Relaxed crystal structures

Sr5Sn2Bi (I4/mcm), relaxed in r2SCAN+rVV10:
{"group": "I4/mcm", "cell": {"a": 8.625, "c": 15.945}, "sites": [["Sr", "4c", 0, 0, 0], ["Sr", "16l", 0.169, 0.669, 0.144], ["Sn", "8h", 0.3776, 0.8776, 0], ["Bi", "4a", 0, 0, 0.25]]}

Na2SnBi (Pbcm), relaxed in r2SCAN+rVV10:
{"group": "Pbcm", "cell": {"a": 6.037, "b": 12.32, "c": 6.282}, "sites": [["Na", "4d", 0.1124, 0.1757, 0.25], ["Na", "4d", 0.3595, 0.5018, 0.25], ["Sn", "4c", 0.5774, 0.25, 0], ["Bi", "4d", 0.139, 0.9092, 0.25]]}
